Relaxed structures from a DFT study of the reaction Zr-O-H* + HfCl4 → Zr-O-HfCl3* + HCl (next cycle's ligand exchange; following O-H* + ZrCl4 → O-ZrCl3* + HCl and then O-ZrCl3* + H2O → O-ZrCl2(OH)* + HCl and then O-ZrCl2(OH)* + H2O → O-ZrCl(OH)2* + HCl and then O-ZrCl(OH)2* + H2O → O-Zr(OH)3* + HCl; the grafted Zr is bonded to one O and one OH of the surface) on α-cristobalite SiO2(101) with 4.9 single silanols per nm²

They can include metastable forms and reference structures, such as a clean host or a free molecule. Learned potentials proposed many of the starting structures, and made any amorphous part.

A slab (Cl4H18HfO67Si32Zr), relaxed in r2SCAN+rVV10 with the first 40 atoms held:
123
Lattice="12.8567 0 0 -2.0524 12.6918 0 0 0 27.5" pbc="T T F"
H 7.08 2.814 6
H 3.353 5.987 6
H -0.375 9.16 6
H 8.755 12.333 6
H 1.73 0.184 6.474
H 10.859 3.357 6.474
H 7.132 6.53 6.474
H 3.405 9.703 6.474
O 5.86 1.102 7.332
O 2.133 4.275 7.332
O 11.262 7.448 7.332
O 7.535 10.621 7.332
Si 6.589 2.542 7.355
Si 2.862 5.715 7.355
Si -0.866 8.888 7.355
Si 8.264 12.061 7.355
Si 2.254 0.295 7.843
O 9.267 0.518 7.773
Si 11.383 3.467 7.843
O 5.539 3.691 7.773
Si 7.656 6.64 7.843
O 1.812 6.864 7.773
Si 3.929 9.813 7.843
O 10.941 10.037 7.773
O 0 2.816 7.898
O 9.129 5.989 7.898
O 5.402 9.162 7.898
O 1.675 12.335 7.898
Si 5.232 0.017 8.345
O 2.383 1.84 8.29
Si 1.505 3.19 8.345
O 11.512 5.013 8.29
Si 10.634 6.363 8.345
O 7.785 8.186 8.29
Si 6.907 9.536 8.345
O 4.058 11.358 8.29
O 7.806 2.577 8.414
O 4.078 5.75 8.414
O 0.351 8.923 8.414
O 9.481 12.096 8.414
Si 1.654 8.068 8.842
Si 9.108 1.72 8.851
O 10.406 2.678 8.863
Si 5.378 4.89 8.851
O 6.676 5.852 8.863
O 2.955 9.024 8.865
Si 10.779 11.235 8.854
O -0.775 12.19 8.863
O 5.232 0.669 9.82
O 1.512 3.831 9.826
O 10.651 7.013 9.822
O 6.909 10.176 9.824
O 5.192 4.304 10.342
O 1.494 7.479 10.338
O 10.577 10.643 10.344
O 8.94 1.138 10.351
O 9.188 5.375 11.247
Si 4.552 0.449 11.264
O 0.087 2.187 11.286
Si 0.87 3.604 11.29
Si 9.987 6.781 11.271
Si 6.282 9.985 11.289
O 1.735 11.713 11.25
O 5.514 8.561 11.364
O 3.549 1.654 11.618
O -0.142 4.821 11.627
O 8.978 8 11.609
O 5.258 11.193 11.606
Si 9.445 1.377 11.875
Si 5.689 4.498 11.872
Si 1.954 7.707 11.865
Si 11.087 10.857 11.87
O 10.896 0.741 12.144
O 7.165 3.894 12.095
O -0.302 10.227 12.081
O 9.565 2.945 12.219
O 5.812 6.077 12.22
O 3.439 7.142 12.168
O -1.637 12.424 12.212
O 2.067 9.274 12.257
O 5.741 0.475 12.367
Si 12.45 1.11 12.4
O 2.041 3.641 12.401
Si 8.701 4.301 12.367
O 11.149 6.788 12.395
Si 4.995 7.441 12.406
O 7.471 10.048 12.376
Si 1.221 10.668 12.384
Si 8.755 9.133 12.748
Si 5.03 12.359 12.703
O 8.368 0.622 12.832
Si 3.35 2.77 12.795
O 4.653 3.732 12.832
Si -0.372 5.954 12.765
O 0.901 6.953 12.82
O 10.055 10.083 12.853
O 8.892 4.948 13.843
O 1.51 11.281 13.833
O -0.184 1.708 13.887
O 5.304 8.01 13.945
H 2.607 8.984 14.046
O 8.287 8.446 14.148
H 0.722 1.712 14.226
O 3.007 2.094 14.213
H 9.765 4.862 14.245
O -0.701 5.312 14.216
H 6.261 8.034 14.163
O 4.687 11.657 14.158
H 8.762 7.699 14.523
H 3.676 1.561 14.704
H -0.026 4.793 14.662
H 5.397 11.272 14.694
O 2.994 9.183 14.911
Cl 3.259 5.9 15.173
Zr 2.687 11.321 15.448
O 4.778 0.616 15.669
Hf 4.137 7.911 16.032
H 4.898 1.174 16.44
Cl 6.307 7.248 16.717
Cl 4.83 10.379 16.753
O 1.605 10.84 16.944
H 1.543 10.128 17.588
Cl 2.871 7.842 18.009

A slab (Cl4H18HfO67Si32Zr), relaxed in r2SCAN+rVV10 with the first 40 atoms held:
123
Lattice="12.8567 0 0 -2.0524 12.6918 0 0 0 27.5" pbc="T T F"
H 7.08 2.814 6
H 3.353 5.987 6
H -0.375 9.16 6
H 8.755 12.333 6
H 1.73 0.184 6.474
H 10.859 3.357 6.474
H 7.132 6.53 6.474
H 3.405 9.703 6.474
O 5.86 1.102 7.332
O 2.133 4.275 7.332
O 11.262 7.448 7.332
O 7.535 10.621 7.332
Si 6.589 2.542 7.355
Si 2.862 5.715 7.355
Si -0.866 8.888 7.355
Si 8.264 12.061 7.355
Si 2.254 0.295 7.843
O 9.267 0.518 7.773
Si 11.383 3.467 7.843
O 5.539 3.691 7.773
Si 7.656 6.64 7.843
O 1.812 6.864 7.773
Si 3.929 9.813 7.843
O 10.941 10.037 7.773
O 0 2.816 7.898
O 9.129 5.989 7.898
O 5.402 9.162 7.898
O 1.675 12.335 7.898
Si 5.232 0.017 8.345
O 2.383 1.84 8.29
Si 1.505 3.19 8.345
O 11.512 5.013 8.29
Si 10.634 6.363 8.345
O 7.785 8.186 8.29
Si 6.907 9.536 8.345
O 4.058 11.358 8.29
O 7.806 2.577 8.414
O 4.078 5.75 8.414
O 0.351 8.923 8.414
O 9.481 12.096 8.414
Si 5.376 4.891 8.849
Si 1.654 8.064 8.843
Si 9.108 1.72 8.852
O 10.406 2.679 8.862
O 6.677 5.85 8.864
O 2.953 9.024 8.864
Si 10.779 11.237 8.851
O -0.775 12.191 8.862
O 5.245 0.683 9.813
O 1.517 3.834 9.827
O 10.633 7.011 9.826
O 6.922 10.166 9.827
O 5.171 4.307 10.338
O 1.505 7.443 10.327
O 10.578 10.647 10.341
O 8.949 1.135 10.352
O 1.684 11.797 11.246
Si 4.549 0.499 11.253
O 0.044 2.276 11.324
Si 0.878 3.664 11.299
O 9.199 5.419 11.328
Si 9.993 6.824 11.296
Si 6.293 10.006 11.293
O 5.504 8.598 11.401
O 3.577 1.73 11.589
O -0.076 4.927 11.626
O 8.991 8.057 11.622
O 5.277 11.233 11.567
Si 1.98 7.762 11.836
Si 9.447 1.395 11.876
Si 5.692 4.514 11.857
Si -1.755 10.909 11.853
O 7.16 3.886 12.045
O 2.109 9.344 12.08
O -0.302 10.252 12.078
O -1.611 12.485 12.144
O 10.898 0.759 12.164
O 9.565 2.965 12.199
O 5.827 6.097 12.186
O 3.439 7.15 12.176
Si 1.234 10.683 12.336
O 5.732 0.491 12.365
Si 12.451 1.147 12.403
O 2.046 3.674 12.417
Si 8.68 4.305 12.39
O 11.176 6.859 12.397
Si 4.994 7.446 12.408
O 7.474 10.072 12.39
Si 5.029 12.38 12.675
O 8.362 0.645 12.833
Si 3.364 2.811 12.792
O 4.659 3.782 12.849
Si -0.335 6.047 12.771
O 0.915 7.086 12.847
Si 8.789 9.191 12.759
O 10.057 10.184 12.862
O 1.524 11.222 13.817
O -0.165 1.683 13.91
O 8.75 4.86 13.902
O 5.31 7.949 13.974
O 8.463 8.412 14.147
O 4.688 11.63 14.112
H 0.749 1.704 14.225
O 3.033 2.095 14.195
O -0.64 5.394 14.221
H 6.254 7.857 14.212
H 9.606 5.066 14.291
H 0.03 4.846 14.637
H 2.134 8.613 14.57
H 5.411 11.235 14.623
H 3.7 1.545 14.667
H 8.701 8.765 15.006
O 2.912 9.026 14.964
Cl 3.237 5.81 15.222
Zr 2.721 11.244 15.397
O 4.772 0.534 15.655
Hf 4.169 7.807 16.046
H 4.773 1.026 16.479
Cl 4.902 10.275 16.63
Cl 6.371 7.176 16.692
O 1.672 10.785 16.933
H 1.658 10.089 17.596
Cl 2.997 7.781 18.08

A slab (Cl4H18HfO67Si32Zr), relaxed in r2SCAN+rVV10 with the first 40 atoms held:
123
Lattice="12.8567 0 0 -2.0524 12.6918 0 0 0 27.5" pbc="T T F"
H 7.08 2.814 6
H 3.353 5.987 6
H -0.375 9.16 6
H 8.755 12.333 6
H 1.73 0.184 6.474
H 10.859 3.357 6.474
H 7.132 6.53 6.474
H 3.405 9.703 6.474
O 5.86 1.102 7.332
O 2.133 4.275 7.332
O 11.262 7.448 7.332
O 7.535 10.621 7.332
Si 6.589 2.542 7.355
Si 2.862 5.715 7.355
Si -0.866 8.888 7.355
Si 8.264 12.061 7.355
Si 2.254 0.294 7.843
O 9.266 0.518 7.774
Si 11.383 3.467 7.843
O 5.539 3.691 7.774
Si 7.656 6.64 7.843
O 1.812 6.864 7.774
Si 3.929 9.813 7.843
O 10.942 10.037 7.774
O 0 2.816 7.898
O 9.129 5.989 7.898
O 5.402 9.162 7.898
O 1.675 12.335 7.898
Si 5.232 0.017 8.345
O 2.383 1.84 8.29
Si 1.505 3.19 8.345
O 11.512 5.013 8.29
Si 10.634 6.363 8.345
O 7.785 8.186 8.29
Si 6.907 9.536 8.345
O 4.058 11.358 8.29
O 7.806 2.577 8.414
O 4.078 5.75 8.414
O 0.351 8.923 8.414
O 9.48 12.096 8.414
Si 1.648 8.064 8.842
Si 10.78 11.237 8.849
Si 9.106 1.719 8.85
O 10.407 2.674 8.866
Si 5.377 4.891 8.853
O 6.678 5.85 8.865
O 2.953 9.019 8.864
O -0.776 12.195 8.862
O 5.262 0.685 9.816
O 1.499 3.83 9.828
O 10.661 6.998 9.828
O 6.931 10.17 9.832
O 8.922 1.128 10.346
O 1.441 7.46 10.321
O 10.594 10.635 10.333
O 5.196 4.31 10.351
O 1.762 11.692 11.166
Si 4.584 0.418 11.252
O 0.125 2.178 11.323
Si 0.894 3.602 11.308
O 9.26 5.324 11.272
Si 10.036 6.746 11.291
O 5.549 8.482 11.276
Si 6.331 9.898 11.3
O 9.015 7.945 11.65
O 3.588 1.608 11.66
O -0.115 4.803 11.693
O 5.283 11.08 11.675
Si 1.991 7.693 11.821
Si -1.728 10.842 11.848
Si 9.467 1.326 11.859
Si 5.721 4.473 11.876
O 3.455 7.031 11.987
O -0.259 10.197 12.038
O 10.922 0.677 12.069
O 7.199 3.861 12.061
O 2.16 9.267 12.136
O 9.587 2.884 12.245
O -1.585 12.409 12.197
O 5.838 6.036 12.285
Si 4.985 7.395 12.331
Si 1.279 10.615 12.282
O 5.77 0.391 12.368
Si 12.461 1.07 12.391
O 2.103 3.64 12.377
Si 8.735 4.251 12.369
O 11.206 6.771 12.404
O 7.5 9.945 12.407
Si 5.068 12.291 12.706
O 8.405 0.55 12.828
Si 3.381 2.752 12.802
Si -0.302 5.968 12.808
O 0.963 6.978 12.835
Si 8.823 9.085 12.79
O 10.098 10.081 12.828
O 4.704 3.689 12.851
O 1.576 11.284 13.723
O 5.111 8.083 13.809
O 12.573 1.625 13.903
O 8.893 4.876 13.861
H 0.594 1.826 14.25
O 2.993 2.126 14.233
O 8.527 8.439 14.241
O 4.707 11.661 14.218
H 9.742 4.745 14.298
O -0.534 5.332 14.277
H 5.527 7.61 14.543
H 9.014 7.657 14.51
H 3.826 8.808 14.567
H 3.587 1.558 14.759
H 5.423 11.343 14.788
H 0.039 5.627 14.994
O 3.108 9.207 15.114
Zr 2.717 11.303 15.312
O 4.518 0.479 15.887
H 4.818 1.062 16.588
Cl 1.352 6.876 16.704
O 1.614 10.275 16.75
Cl 4.932 7.273 16.933
Hf 2.949 8.57 17.09
Cl 4.557 10.835 17.131
H 1.277 10.671 17.561
Cl 2.629 8.941 19.397

A slab (H18O67Si32Zr), relaxed in r2SCAN+rVV10 with the first 40 atoms held:
118
Lattice="12.8567 0 0 -2.0524 12.6918 0 0 0 27.5" pbc="T T F"
H 7.08 2.814 6
H 3.353 5.987 6
H -0.375 9.16 6
H 8.755 12.333 6
H 1.73 0.184 6.474
H 10.859 3.357 6.474
H 7.132 6.53 6.474
H 3.405 9.703 6.474
O 5.86 1.102 7.332
O 2.133 4.275 7.332
O 11.262 7.448 7.332
O 7.535 10.621 7.332
Si 6.589 2.542 7.355
Si 2.862 5.715 7.355
Si -0.866 8.888 7.355
Si 8.264 12.061 7.355
Si 2.254 0.295 7.843
O 9.267 0.518 7.773
Si 11.383 3.467 7.843
O 5.539 3.691 7.773
Si 7.656 6.64 7.843
O 1.812 6.864 7.773
Si 3.929 9.813 7.843
O 10.941 10.037 7.773
O 0 2.816 7.898
O 9.129 5.989 7.898
O 5.402 9.162 7.898
O 1.675 12.335 7.898
Si 5.232 0.017 8.345
O 2.383 1.84 8.29
Si 1.505 3.19 8.345
O 11.512 5.013 8.29
Si 10.634 6.363 8.345
O 7.785 8.186 8.29
Si 6.907 9.536 8.345
O 4.058 11.358 8.29
O 7.806 2.577 8.414
O 4.078 5.75 8.414
O 0.351 8.923 8.414
O 9.481 12.096 8.414
Si 9.108 1.721 8.848
Si 1.648 8.062 8.849
Si 10.78 11.238 8.849
O 10.408 2.678 8.864
Si 5.377 4.892 8.853
O 6.68 5.847 8.863
O 2.951 9.021 8.865
O -0.774 12.192 8.864
O 5.243 0.659 9.828
O 1.544 3.839 9.819
O 10.64 7.009 9.825
O 6.923 10.157 9.836
O 8.946 1.136 10.348
O 5.185 4.314 10.348
O 1.444 7.459 10.331
O 10.577 10.662 10.342
O 0.11 2.169 11.231
Si 4.585 0.425 11.28
Si 0.885 3.591 11.265
O 9.202 5.379 11.283
Si 9.998 6.788 11.287
O 5.471 8.527 11.312
Si 6.294 9.915 11.297
O 1.772 11.691 11.271
O -0.141 4.79 11.6
O 8.998 8.004 11.643
O 5.291 11.146 11.641
O 3.586 1.629 11.655
Si 9.462 1.384 11.864
Si 5.69 4.524 11.873
Si 1.953 7.658 11.854
Si -1.752 10.869 11.859
O -0.292 10.21 12.041
O 10.919 0.754 12.132
O 7.155 3.88 12.082
O 3.419 7.023 12.065
O 9.565 2.949 12.217
O 5.822 6.088 12.247
O 2.097 9.228 12.206
O -1.599 12.435 12.222
Si 1.244 10.595 12.35
O 5.782 0.447 12.383
Si 12.475 1.116 12.365
O 2.039 3.61 12.396
Si 8.685 4.298 12.376
O 11.182 6.788 12.387
Si 4.946 7.435 12.403
O 7.454 9.954 12.419
Si -0.367 5.912 12.749
Si 5.079 12.332 12.703
O 8.399 0.618 12.83
Si 3.365 2.772 12.795
O 4.651 3.754 12.844
O 0.912 6.902 12.834
Si 8.802 9.128 12.802
O 10.061 10.137 12.846
O -0.147 1.779 13.836
O 1.487 11.187 13.826
O 8.806 4.896 13.877
O 5.198 7.992 13.896
H 0.76 1.742 14.174
O 3.029 2.127 14.238
H 9.689 5.109 14.202
O -0.699 5.196 14.171
O 4.768 11.662 14.195
H -0.362 4.304 14.307
O 8.661 8.488 14.277
H 7.891 7.934 14.439
H 4.603 8.592 14.393
H 5.302 10.899 14.457
H 3.725 1.635 14.726
Zr 2.693 11.39 15.355
O 4.99 0.676 15.519
H 5.759 1.248 15.55
O 3.843 9.71 15.54
H 3.6 9.101 16.244
O 1.621 11.038 16.911
H 1.096 11.28 17.671

A slab (H18O67Si32Zr), relaxed in r2SCAN+rVV10 with the first 40 atoms held:
118
Lattice="12.8567 0 0 -2.0524 12.6918 0 0 0 27.5" pbc="T T F"
H 7.08 2.814 6
H 3.353 5.987 6
H -0.375 9.16 6
H 8.755 12.333 6
H 1.73 0.184 6.474
H 10.859 3.357 6.474
H 7.132 6.53 6.474
H 3.405 9.703 6.474
O 5.86 1.102 7.332
O 2.133 4.275 7.332
O 11.262 7.448 7.332
O 7.535 10.621 7.332
Si 6.589 2.542 7.355
Si 2.862 5.715 7.355
Si -0.866 8.888 7.355
Si 8.264 12.061 7.355
Si 2.254 0.294 7.843
O 9.266 0.518 7.774
Si 11.383 3.467 7.843
O 5.539 3.691 7.774
Si 7.656 6.64 7.843
O 1.812 6.864 7.774
Si 3.929 9.813 7.843
O 10.942 10.037 7.774
O 0 2.816 7.898
O 9.129 5.989 7.898
O 5.402 9.162 7.898
O 1.675 12.335 7.898
Si 5.232 0.017 8.345
O 2.383 1.84 8.29
Si 1.505 3.19 8.345
O 11.512 5.013 8.29
Si 10.634 6.363 8.345
O 7.785 8.186 8.29
Si 6.907 9.536 8.345
O 4.058 11.358 8.29
O 7.806 2.577 8.414
O 4.078 5.75 8.414
O 0.351 8.923 8.414
O 9.48 12.096 8.414
Si 9.108 1.72 8.851
O 10.407 2.678 8.864
Si 5.378 4.892 8.853
O 6.678 5.851 8.863
Si 1.65 8.063 8.851
O 2.952 9.021 8.864
Si 10.778 11.237 8.852
O -0.775 12.191 8.864
O 5.224 0.668 9.821
O 1.53 3.834 9.823
O 10.661 7.016 9.818
O 6.907 10.176 9.83
O 1.471 7.455 10.336
O 10.564 10.656 10.342
O 8.945 1.142 10.352
O 5.205 4.314 10.351
O 9.186 5.374 11.228
Si 4.563 0.458 11.277
O 0.101 2.173 11.258
Si 0.872 3.598 11.273
Si 9.985 6.781 11.257
O 5.453 8.557 11.301
Si 6.262 9.958 11.287
O 1.74 11.729 11.288
O 3.567 1.673 11.635
O -0.157 4.804 11.598
O 8.974 7.995 11.589
O 5.264 11.179 11.647
Si 9.443 1.387 11.876
Si 5.685 4.54 11.882
Si 1.941 7.691 11.868
Si 11.081 10.855 11.866
O 7.155 3.926 12.142
O 3.408 7.073 12.145
O -0.311 10.215 12.051
O 10.9 0.765 12.156
O 9.554 2.957 12.221
O 5.812 6.114 12.229
O 2.075 9.262 12.189
O -1.641 12.42 12.234
O 5.77 0.51 12.36
Si 12.459 1.115 12.388
O 2.025 3.64 12.404
Si 8.701 4.32 12.365
O 11.141 6.788 12.389
Si 4.948 7.465 12.392
O 7.435 9.98 12.401
Si 1.222 10.626 12.368
Si -0.389 5.931 12.74
Si 8.754 9.107 12.747
Si 5.037 12.362 12.722
O 8.374 0.634 12.836
Si 3.351 2.794 12.798
O 4.636 3.783 12.846
O 0.881 6.929 12.826
O 10.033 10.09 12.838
O 8.938 4.983 13.834
O 1.456 11.198 13.843
O -0.149 1.76 13.861
O 5.159 8.084 13.893
H 0.762 1.73 14.188
O 3.021 2.139 14.232
H 9.847 4.947 14.162
O -0.749 5.227 14.164
H 6.074 8.08 14.208
O 8.389 8.382 14.159
O 4.676 11.731 14.199
H -0.279 4.422 14.402
H 8.813 7.54 14.355
H 5.131 10.941 14.517
H 3.721 1.663 14.745
H 4.026 9.114 15.37
H 5.732 1.23 15.52
Zr 2.54 11.436 15.475
O 4.911 0.738 15.57
O 3.699 9.894 15.831
O 1.258 11.279 16.91
H 0.613 11.764 17.422

A slab (H18O67Si32Zr), relaxed in r2SCAN+rVV10 with the first 40 atoms held:
118
Lattice="12.8567 0 0 -2.0524 12.6918 0 0 0 27.5" pbc="T T F"
H 7.08 2.814 6
H 3.353 5.987 6
H -0.375 9.16 6
H 8.755 12.333 6
H 1.73 0.184 6.474
H 10.859 3.357 6.474
H 7.132 6.53 6.474
H 3.405 9.703 6.474
O 5.86 1.102 7.332
O 2.133 4.275 7.332
O 11.262 7.448 7.332
O 7.535 10.621 7.332
Si 6.589 2.542 7.355
Si 2.862 5.715 7.355
Si -0.866 8.888 7.355
Si 8.264 12.061 7.355
Si 2.254 0.294 7.843
O 9.266 0.518 7.774
Si 11.383 3.467 7.843
O 5.539 3.691 7.774
Si 7.656 6.64 7.843
O 1.812 6.864 7.774
Si 3.929 9.813 7.843
O 10.942 10.037 7.774
O 0 2.816 7.898
O 9.129 5.989 7.898
O 5.402 9.162 7.898
O 1.675 12.335 7.898
Si 5.232 0.017 8.345
O 2.383 1.84 8.29
Si 1.505 3.19 8.345
O 11.512 5.013 8.29
Si 10.634 6.363 8.345
O 7.785 8.186 8.29
Si 6.907 9.536 8.345
O 4.058 11.358 8.29
O 7.806 2.577 8.414
O 4.078 5.75 8.414
O 0.351 8.923 8.414
O 9.48 12.096 8.414
Si 9.108 1.72 8.85
O 10.407 2.678 8.864
Si 5.378 4.892 8.853
O 6.678 5.851 8.863
Si 1.651 8.063 8.851
O 2.952 9.021 8.864
Si 10.778 11.237 8.852
O -0.775 12.191 8.864
O 5.225 0.668 9.821
O 1.529 3.834 9.823
O 10.659 7.016 9.818
O 6.908 10.177 9.829
O 1.473 7.456 10.337
O 10.563 10.655 10.342
O 8.945 1.141 10.352
O 5.205 4.314 10.351
O 9.186 5.375 11.231
Si 4.562 0.459 11.277
O 0.098 2.177 11.26
Si 0.871 3.6 11.274
Si 9.985 6.783 11.259
O 5.453 8.558 11.299
Si 6.261 9.959 11.285
O 1.738 11.731 11.288
O 3.568 1.675 11.634
O -0.155 4.807 11.597
O 8.973 7.997 11.592
O 5.262 11.181 11.643
Si 9.443 1.387 11.875
Si 5.685 4.54 11.882
Si 1.942 7.694 11.869
Si 11.08 10.855 11.865
O 7.155 3.926 12.143
O 3.409 7.077 12.149
O -0.312 10.214 12.05
O 10.9 0.764 12.155
O 9.554 2.957 12.219
O 5.811 6.114 12.227
O 2.075 9.265 12.19
O -1.64 12.421 12.231
O 5.769 0.509 12.361
Si 12.459 1.115 12.388
O 2.023 3.641 12.405
Si 8.701 4.319 12.367
O 11.141 6.791 12.389
Si 4.95 7.467 12.392
O 7.433 9.983 12.399
Si 1.219 10.628 12.369
Si -0.388 5.934 12.74
Si 8.752 9.111 12.747
Si 5.037 12.361 12.72
O 8.373 0.635 12.835
Si 3.35 2.795 12.798
O 4.635 3.785 12.846
O 0.882 6.932 12.827
O 10.032 10.093 12.839
O 8.938 4.978 13.837
O 1.449 11.202 13.843
O -0.149 1.756 13.862
O 5.166 8.087 13.892
H 0.762 1.726 14.189
O 3.023 2.14 14.232
H 9.848 4.945 14.164
O -0.748 5.229 14.164
H 6.084 8.084 14.203
O 8.381 8.39 14.16
O 4.68 11.726 14.197
H -0.268 4.431 14.407
H 8.818 7.559 14.371
H 5.138 10.934 14.505
H 3.725 1.662 14.741
H 4.029 9.109 15.349
H 5.739 1.232 15.5
Zr 2.543 11.437 15.47
O 4.919 0.739 15.554
O 3.68 9.879 15.813
O 1.271 11.299 16.918
H 0.646 11.814 17.426

A slab (Cl3H17HfO67Si32Zr), relaxed in r2SCAN+rVV10 with the first 40 atoms held:
121
Lattice="12.8567 0 0 -2.0524 12.6918 0 0 0 27.5" pbc="T T F"
H 7.08 2.814 6
H 3.353 5.987 6
H -0.375 9.16 6
H 8.755 12.333 6
H 1.73 0.184 6.474
H 10.859 3.357 6.474
H 7.132 6.53 6.474
H 3.405 9.703 6.474
O 5.86 1.102 7.332
O 2.133 4.275 7.332
O 11.262 7.448 7.332
O 7.535 10.621 7.332
Si 6.589 2.542 7.355
Si 2.862 5.715 7.355
Si -0.866 8.888 7.355
Si 8.264 12.061 7.355
Si 2.254 0.295 7.843
O 9.267 0.518 7.773
Si 11.383 3.467 7.843
O 5.539 3.691 7.773
Si 7.656 6.64 7.843
O 1.812 6.864 7.773
Si 3.929 9.813 7.843
O 10.941 10.037 7.773
O 0 2.816 7.898
O 9.129 5.989 7.898
O 5.402 9.162 7.898
O 1.675 12.335 7.898
Si 5.232 0.017 8.345
O 2.383 1.84 8.29
Si 1.505 3.19 8.345
O 11.512 5.013 8.29
Si 10.634 6.363 8.345
O 7.785 8.186 8.29
Si 6.907 9.536 8.345
O 4.058 11.358 8.29
O 7.806 2.577 8.414
O 4.078 5.75 8.414
O 0.351 8.923 8.414
O 9.481 12.096 8.414
Si 1.647 8.065 8.842
Si 10.779 11.237 8.847
Si 9.105 1.718 8.852
O 10.408 2.672 8.866
Si 5.378 4.894 8.855
O 6.682 5.847 8.863
O 2.952 9.019 8.865
O -0.774 12.192 8.863
O 5.268 0.663 9.828
O 1.505 3.811 9.839
O 10.65 7 9.826
O 6.974 10.168 9.827
O 8.904 1.13 10.347
O 1.425 7.465 10.32
O 10.575 10.639 10.33
O 5.19 4.345 10.364
O 5.589 8.434 11.218
O 1.768 11.661 11.175
Si 4.597 0.386 11.265
O 0.115 2.14 11.308
Si 0.893 3.559 11.313
O 9.309 5.283 11.278
Si 10.047 6.726 11.296
Si 6.357 9.854 11.275
O 5.293 11.032 11.618
O 3.61 1.58 11.681
O -0.119 4.754 11.706
O 8.998 7.897 11.673
Si 1.984 7.662 11.821
Si -1.749 10.831 11.846
Si 9.438 1.299 11.868
Si 5.71 4.512 11.891
O 3.453 7.012 11.954
O -0.278 10.178 12.009
O 10.898 0.652 12.053
O 7.188 3.893 12.058
O 2.137 9.232 12.182
O -1.603 12.391 12.221
O 9.542 2.849 12.288
O 5.812 6.061 12.349
Si 4.964 7.435 12.331
Si 1.254 10.582 12.273
O 5.773 0.331 12.395
Si 12.431 1.051 12.385
O 2.084 3.566 12.404
Si 8.727 4.242 12.38
O 11.238 6.772 12.38
O 7.494 9.888 12.415
Si 5.072 12.204 12.687
O 8.386 0.492 12.824
Si 3.402 2.732 12.815
O 4.699 3.697 12.848
Si -0.302 5.93 12.805
O 0.974 6.926 12.833
Si 8.836 9.049 12.809
O 10.086 10.069 12.829
O 5.085 8.27 13.723
O 1.517 11.245 13.727
O 12.509 1.624 13.893
O 8.852 4.89 13.865
O 4.72 11.44 14.143
H 0.5 1.922 14.238
H 5.097 10.546 14.242
O 3.085 2.101 14.265
H 9.735 4.931 14.251
O -0.539 5.261 14.26
O 8.725 8.426 14.292
H 8.24 7.604 14.402
H 4.624 7.926 14.503
H 3.778 1.672 14.796
H -0.289 5.803 15.02
Zr 2.71 11.384 15.253
O 4.916 0.573 15.826
Cl 3.213 6.579 15.846
O 3.532 9.693 15.825
Cl 0.004 7.885 16.205
H 5.373 1.139 16.451
O 1.343 10.542 16.619
H 0.388 10.655 16.647
Hf 2.244 8.567 16.758
Cl 2.713 8.503 19.031

A slab (Cl3H17HfO67Si32Zr), relaxed in r2SCAN+rVV10 with the first 40 atoms held:
121
Lattice="12.8567 0 0 -2.0524 12.6918 0 0 0 27.5" pbc="T T F"
H 7.08 2.814 6
H 3.353 5.987 6
H -0.375 9.16 6
H 8.755 12.333 6
H 1.73 0.184 6.474
H 10.859 3.357 6.474
H 7.132 6.53 6.474
H 3.405 9.703 6.474
O 5.86 1.102 7.332
O 2.133 4.275 7.332
O 11.262 7.448 7.332
O 7.535 10.621 7.332
Si 6.589 2.542 7.355
Si 2.862 5.715 7.355
Si -0.866 8.888 7.355
Si 8.264 12.061 7.355
Si 2.254 0.295 7.843
O 9.267 0.518 7.773
Si 11.383 3.467 7.843
O 5.539 3.691 7.773
Si 7.656 6.64 7.843
O 1.812 6.864 7.773
Si 3.929 9.813 7.843
O 10.941 10.037 7.773
O 0 2.816 7.898
O 9.129 5.989 7.898
O 5.402 9.162 7.898
O 1.675 12.335 7.898
Si 5.232 0.017 8.345
O 2.383 1.84 8.29
Si 1.505 3.19 8.345
O 11.512 5.013 8.29
Si 10.634 6.363 8.345
O 7.785 8.186 8.29
Si 6.907 9.536 8.345
O 4.058 11.358 8.29
O 7.806 2.577 8.414
O 4.078 5.75 8.414
O 0.351 8.923 8.414
O 9.481 12.096 8.414
Si 9.108 1.72 8.849
Si 5.379 4.894 8.85
Si 1.649 8.062 8.849
O 10.409 2.675 8.864
O 6.681 5.848 8.863
O 2.949 9.022 8.863
Si 10.78 11.237 8.85
O -0.776 12.196 8.864
O 5.225 0.66 9.832
O 1.526 3.837 9.82
O 10.643 7.016 9.821
O 6.933 10.165 9.829
O 8.937 1.136 10.347
O 5.196 4.312 10.345
O 1.462 7.445 10.329
O 10.588 10.66 10.344
Si 4.592 0.417 11.294
O 0.119 2.187 11.289
Si 0.881 3.615 11.274
O 9.263 5.358 11.29
Si 10.013 6.792 11.289
O 5.477 8.534 11.294
Si 6.296 9.925 11.288
O 1.759 11.698 11.289
O -0.14 4.807 11.625
O 8.988 7.987 11.643
O 5.295 11.158 11.619
O 3.584 1.62 11.693
Si 1.983 7.656 11.848
Si 9.46 1.362 11.863
Si 5.742 4.54 11.855
Si -1.746 10.845 11.865
O 7.198 3.884 12.05
O 10.92 0.712 12.097
O 3.448 7.02 12.068
O -0.282 10.199 12.053
O 9.593 2.923 12.228
O 5.862 6.101 12.219
O 2.121 9.229 12.176
O -1.605 12.414 12.245
O 5.789 0.445 12.388
Si 12.467 1.092 12.364
O 2.074 3.656 12.369
Si 8.727 4.284 12.382
O 11.206 6.831 12.379
Si 4.976 7.443 12.397
O 7.458 9.96 12.408
Si 1.256 10.582 12.364
Si 3.407 2.835 12.743
Si 5.081 12.319 12.712
O 8.408 0.597 12.835
O 4.702 3.764 12.829
Si -0.356 5.95 12.762
O 0.943 6.91 12.836
Si 8.791 9.114 12.801
O 10.064 10.11 12.844
O -0.085 1.797 13.809
O 1.515 11.139 13.845
O 8.827 4.883 13.878
O 5.256 8.002 13.878
H 9.697 5.091 14.237
O -0.713 5.263 14.19
O 4.76 11.608 14.174
O 3.107 2.236 14.264
O 8.636 8.481 14.275
H 2.172 1.983 14.372
H -0.258 4.453 14.436
H 4.666 8.563 14.432
H 7.835 7.98 14.458
H 5.325 10.876 14.458
H -0.153 1.284 14.622
Zr 2.731 11.274 15.391
O 3.946 9.63 15.584
O 5.023 0.538 15.673
Cl 4.904 4.06 16.14
H 3.821 9.05 16.342
Hf 3.977 1.925 16.413
Cl 1.627 1.374 16.621
O 1.638 10.935 16.925
H 1.225 11.201 17.746
Cl 4.421 1.562 18.688
